Relaxed structures: Pnnm RuP2(101) on Fm-3m PbSe(100)

1 cell of RuP2(101) on 2 of PbSe(100), with [010] along [001]; the film is strained by +4.8% and +4.3% in the plane and −1.2% along its normal. The learned potential PET-MAD placed the film on the substrate, for up to three pairs of terminations. DFT then relaxed up to 6 Å on each side of the interface, with the rest of the substrate held and the rest of the film rigid, and the same atoms of each slab alone.

The interface (36 P, 16 Pb, 18 Ru and 16 Se atoms), relaxed in r2SCAN+rVV10:
86
Lattice="4.3452 4.3452 0 -4.3452 4.3452 0 0 0 57.6" pbc="T T F"
Pb 2.168 2.171 6.695
Se -0.003 4.338 6.675
Pb 2.168 6.516 6.695
Se -0.002 8.683 6.675
Se 2.168 2.169 9.58
Pb -0.003 4.345 9.572
Pb 4.342 4.345 9.572
Se 2.168 6.514 9.58
Se 0 0 12.781
Pb -2.173 2.173 12.781
Pb 2.173 2.173 12.781
Se 0 4.345 12.781
Pb 0 0 15.854
Se -2.173 2.173 15.854
Se 2.173 2.173 15.854
Pb 0 4.345 15.854
Se 0 0 18.926
Pb -2.173 2.173 18.926
Pb 2.173 2.173 18.926
Se 0 4.345 18.926
Pb 0 0 21.999
Se -2.173 2.173 21.999
Se 2.173 2.173 21.999
Pb 0 4.345 21.999
Pb 2.156 6.436 25.031
Pb -2.088 6.538 25.031
Se -0.014 0.031 25.075
Se -0.028 4.362 25.076
Se 2.267 2.301 28.088
Se 2.052 6.432 28.088
Pb -0.031 4.16 28.199
Pb -4.153 4.385 28.199
P 1.891 5.739 30.484
P -1.385 6.808 30.484
Ru 4.007 4.623 30.92
Ru -0.27 4.693 30.919
P 0.717 2.472 31.17
P -2.464 3.637 31.17
P 2.974 4.607 32.96
P -0.255 5.725 32.96
Ru -3.511 3.528 33.332
Ru 0.825 3.52 33.331
P -1.355 2.458 33.721
P -2.45 5.708 33.723
P 0.781 4.672 35.405
P -0.312 7.912 35.412
Ru -2.476 2.483 35.809
Ru 1.868 2.486 35.809
P -0.298 1.41 36.203
P -1.389 4.644 36.211
P 1.835 3.618 37.889
P 0.742 6.858 37.896
Ru -1.422 1.429 38.294
Ru -1.423 5.777 38.293
P -0.335 3.591 38.695
P -3.589 4.701 38.687
P 1.796 5.804 40.381
P -1.456 6.909 40.373
Ru -0.368 0.375 40.778
Ru -0.369 4.723 40.777
P 0.72 2.536 41.179
P -2.535 3.647 41.171
P 2.85 4.75 42.865
P -0.402 5.855 42.858
Ru -3.659 3.666 43.262
Ru 0.685 3.669 43.261
P -1.481 2.593 43.655
P -2.572 5.827 43.663
P 0.652 4.801 45.342
P -0.441 8.041 45.349
Ru -2.605 2.612 45.746
Ru 1.739 2.615 45.745
P -0.426 1.539 46.139
P -1.517 4.773 46.147
P 1.743 3.743 47.828
P 0.61 6.958 47.829
Ru -1.532 5.917 48.205
Ru 2.784 5.889 48.204
P -0.445 3.719 48.61
P -3.713 4.805 48.607
P 1.703 5.93 50.446
P -1.566 7.007 50.441
Ru -0.406 0.556 50.597
Ru -0.537 4.767 50.597
P 0.533 2.664 50.91
P -2.649 3.834 50.91

The strained slab of Pnnm RuP2(101) alone (36 P and 18 Ru atoms), relaxed in r2SCAN+rVV10:
54
Lattice="4.3452 4.3452 0 -4.3452 4.3452 0 0 0 33.6" pbc="T T F"
P 1.82 5.708 6.645
P -1.352 6.879 6.644
Ru 3.921 4.618 6.953
Ru -0.264 4.777 6.953
P 0.734 2.525 7.148
P -2.516 3.622 7.149
P 2.935 4.658 8.982
P -0.305 5.764 8.981
Ru -3.548 3.573 9.354
Ru 0.78 3.555 9.353
P -1.389 2.507 9.744
P -2.498 5.741 9.747
P 0.746 4.706 11.43
P -0.346 7.946 11.437
Ru -2.511 2.517 11.834
Ru 1.834 2.52 11.833
P -0.332 1.444 12.227
P -1.423 4.678 12.235
P 1.8 3.652 13.914
P 0.708 6.892 13.921
Ru -1.457 1.463 14.318
Ru -1.458 5.811 14.317
P -0.369 3.624 14.719
P -3.623 4.735 14.711
P 1.762 5.838 16.405
P -1.491 6.943 16.398
Ru -0.403 0.409 16.802
Ru -0.403 4.757 16.801
P 0.685 2.57 17.203
P -2.569 3.681 17.195
P 2.816 4.784 18.889
P -0.437 5.889 18.882
Ru -3.694 3.7 19.286
Ru 0.651 3.703 19.285
P -1.515 2.627 19.68
P -2.606 5.861 19.687
P 0.617 4.835 21.366
P -0.475 8.075 21.373
Ru -2.639 2.646 21.77
Ru 1.705 2.648 21.77
P -0.461 1.573 22.164
P -1.552 4.807 22.171
P 1.708 3.777 23.852
P 0.576 6.992 23.854
Ru 2.75 5.923 24.229
Ru -1.567 5.951 24.229
P -0.479 3.752 24.634
P -3.748 4.838 24.631
P 1.668 5.963 26.47
P -1.6 7.04 26.466
Ru -0.44 0.59 26.622
Ru -0.572 4.801 26.621
P 0.498 2.697 26.934
P -2.684 3.868 26.935
